Relaxed surfaces of IrPt3Hf4Sn4 (P-43m)

Miller indices refer to the conventional cell with roughly a = 6.3 Å. A slab's termination, or an adsorbate's site, needn't be the most stable one. Unless it was free, the lattice is the bulk crystal's, which may come from another functional.

A (111) slab (12 Hf, 3 Ir, 9 Pt and 12 Sn atoms), relaxed in r2SCAN with the first 12 atoms held:
36
Lattice="8.9735 0 0 4.4868 7.7713 0 0 0 24.197" pbc="T T F"
Hf 2.261 1.305 11.192
Hf 6.713 1.305 11.192
Hf 4.487 5.161 11.192
Hf 8.974 5.181 11.163
Ir 4.487 2.59 12.101
Pt 8.974 2.59 12.101
Pt 6.73 6.476 12.101
Pt 11.217 6.476 12.101
Sn 0 0 13.034
Sn 4.487 0.016 13.011
Sn 2.257 3.878 13.011
Sn 6.716 3.878 13.011
Hf 0 0 7.66
Hf 6.751 3.898 7.674
Hf 11.196 3.898 7.674
Hf 8.974 7.747 7.674
Pt 2.242 1.294 8.387
Pt 6.732 1.294 8.387
Pt 4.487 5.183 8.387
Ir 8.974 5.181 8.462
Sn 4.487 2.59 9.375
Sn 8.974 2.59 9.356
Sn 6.73 6.476 9.356
Sn 11.217 6.476 9.356
Hf 4.487 2.59 14.855
Hf 8.974 2.574 14.871
Hf 6.716 6.484 14.871
Hf 11.231 6.484 14.871
Ir 0 0 15.736
Pt 4.487 0 15.734
Pt 2.243 3.886 15.734
Pt 6.73 3.886 15.734
Sn 2.218 1.281 16.527
Sn 6.755 1.281 16.527
Sn 4.487 5.21 16.527
Sn 8.974 5.181 16.523

A (100) slab (8 Hf, 2 Ir, 6 Pt and 8 Sn atoms), relaxed in r2SCAN:
24
Lattice="6.3452 0 0 0 6.3452 0 0 0 27.6905" pbc="T T F"
Pt 3.173 0 7.806
Sn 1.441 1.716 8.964
Sn 4.904 4.629 8.964
Hf 4.738 1.512 9.214
Hf 1.607 4.833 9.214
Ir 0 0 10.685
Pt 3.173 3.173 10.683
Hf 1.578 1.577 12.229
Hf 4.767 4.768 12.229
Sn 4.773 1.58 12.285
Sn 1.572 4.766 12.285
Pt 3.173 0 13.845
Pt 0 3.173 13.845
Sn 1.58 1.572 15.406
Sn 4.766 4.773 15.406
Hf 4.768 1.578 15.461
Hf 1.577 4.767 15.461
Ir 0 0 17.006
Pt 3.173 3.173 17.007
Hf 1.512 1.607 18.477
Hf 4.833 4.738 18.477
Sn 4.629 1.441 18.726
Sn 1.716 4.904 18.726
Pt 0 3.173 19.884

A (110) slab (12 Hf, 3 Ir, 9 Pt and 12 Sn atoms), relaxed in r2SCAN with the first 12 atoms held:
36
Lattice="6.3452 0 0 0 8.9735 0 0 0 26.2344" pbc="T T F"
Pt 0 0 11.987
Sn 1.576 2.257 11.987
Hf 4.771 2.261 11.987
Ir 0 4.487 11.987
Sn 1.576 6.716 11.987
Hf 4.771 6.713 11.987
Hf 1.574 0 14.248
Sn 4.769 0 14.244
Pt 3.173 2.243 14.23
Hf 1.574 4.487 14.213
Sn 4.769 4.487 14.216
Pt 3.173 6.73 14.23
Sn 1.745 2.226 7.242
Sn 1.745 6.748 7.242
Ir 0.028 0 7.642
Hf 4.854 2.207 7.63
Pt 0.041 4.487 7.628
Hf 4.854 6.767 7.63
Hf 1.548 0 9.702
Pt 3.192 2.243 9.729
Hf 1.564 4.487 9.742
Pt 3.192 6.73 9.729
Sn 4.742 0 9.781
Sn 4.744 4.487 9.793
Sn 1.542 2.234 16.424
Sn 1.542 6.74 16.424
Ir 0.032 0 16.483
Hf 4.756 2.229 16.5
Pt 0.014 4.487 16.484
Hf 4.756 6.745 16.5
Hf 1.596 0 18.572
Pt 3.17 2.251 18.584
Hf 1.632 4.487 18.593
Pt 3.17 6.722 18.584
Sn 4.88 0 18.903
Sn 4.929 4.487 18.99

A (221) slab (20 Hf, 5 Ir, 15 Pt and 20 Sn atoms), relaxed in r2SCAN with the first 20 atoms held:
60
Lattice="8.9735 0 0 4.4868 13.4603 0 0 0 25.5877" pbc="T T F"
Pt 2.243 6.73 11.197
Pt 6.73 6.73 11.197
Hf 2.226 1.507 11.73
Hf 6.748 1.507 11.73
Sn 4.487 8.24 11.716
Sn 8.974 8.23 11.742
Pt 4.487 2.991 12.255
Ir 8.974 2.991 12.255
Sn 2.229 4.477 12.78
Sn 6.744 4.477 12.78
Hf 4.487 11.211 12.763
Hf 8.974 11.199 12.796
Pt 6.73 12.712 13.312
Pt 11.217 12.712 13.312
Sn 8.974 0.762 13.831
Hf 6.748 7.49 13.845
Hf 11.199 7.49 13.845
Sn 4.487 0.752 13.858
Pt 4.487 8.974 14.37
Ir 8.974 8.974 14.37
Hf 2.279 3.145 7.799
Hf 6.695 3.145 7.799
Ir 4.487 4.467 8.216
Pt 8.974 4.507 8.204
Sn 2.272 6.24 8.344
Sn 6.701 6.24 8.344
Hf 4.487 12.716 8.7
Hf 8.974 12.736 8.683
Pt 2.249 0.737 9.043
Pt 6.725 0.737 9.043
Sn 4.487 2.201 9.666
Sn 8.974 2.202 9.668
Hf 6.715 8.964 9.655
Hf 11.232 8.964 9.655
Pt 8.974 10.451 10.111
Ir 4.487 10.477 10.17
Hf 4.487 5.226 10.67
Hf 8.974 5.218 10.702
Sn 6.729 11.94 10.659
Sn 11.218 11.94 10.659
Sn 6.742 10.439 14.815
Sn 11.205 10.439 14.815
Hf 4.487 3.769 14.945
Hf 8.974 3.767 14.921
Pt 2.244 5.244 15.408
Pt 6.73 5.244 15.408
Sn 8.974 6.725 16.023
Hf 6.743 13.429 15.993
Hf 11.204 13.429 15.993
Sn 4.487 6.729 16.103
Ir 4.487 1.458 16.438
Pt 8.974 1.452 16.447
Sn 2.268 2.89 16.821
Sn 6.706 2.89 16.821
Hf 4.487 9.668 16.893
Hf 8.974 9.668 16.865
Pt 6.729 11.163 17.385
Pt 11.218 11.163 17.385
Sn 4.487 12.585 17.948
Sn 8.974 12.618 17.918
